Relaxed point defects in GeMg10Te12 (P3)

Each is one defect in a periodic cell, named by the atoms that it adds and removes. Nearby atoms may have rearranged, and its site needn't be the most stable one. Unless it was free, the lattice is the bulk crystal's, which may come from another functional.

One interstitial Ag atom (AgGeMg10Te12, net moment 0.8 μB), relaxed in r2SCAN with the lattice free:
24
Lattice="-3.9514 -6.8435 -0.0003 -7.9027 0 -0.0004 -11.8543 -6.8435 -14.9252" pbc="T T T"
Te -19.903 -11.469 -12.191
Te -15.952 -9.187 -12.2
Te -12 -6.906 -12.225
Mg -17.31 -11.447 -11.286
Mg -13.316 -9.234 -11.286
Mg -17.23 -6.881 -11.286
Te -13.321 -9.182 -8.48
Te -9.371 -6.911 -8.48
Te -13.313 -4.626 -8.48
Mg -12.001 -6.906 -7.566
Mg -8.05 -4.625 -7.551
Mg -15.953 -9.187 -7.548
Te -12.001 -6.906 -4.771
Te -8.049 -4.625 -4.734
Te -4.098 -2.344 -4.741
Mg -9.385 -6.91 -3.83
Mg -5.403 -4.639 -3.829
Mg -9.361 -2.327 -3.829
Te -9.398 -6.911 -1.015
Te -5.396 -4.652 -1.015
Te -9.355 -2.315 -1.015
Ag -8.049 -4.626 -0.058
Mg -4.099 -2.345 -0.056
Ge -0.147 -0.064 -0.124
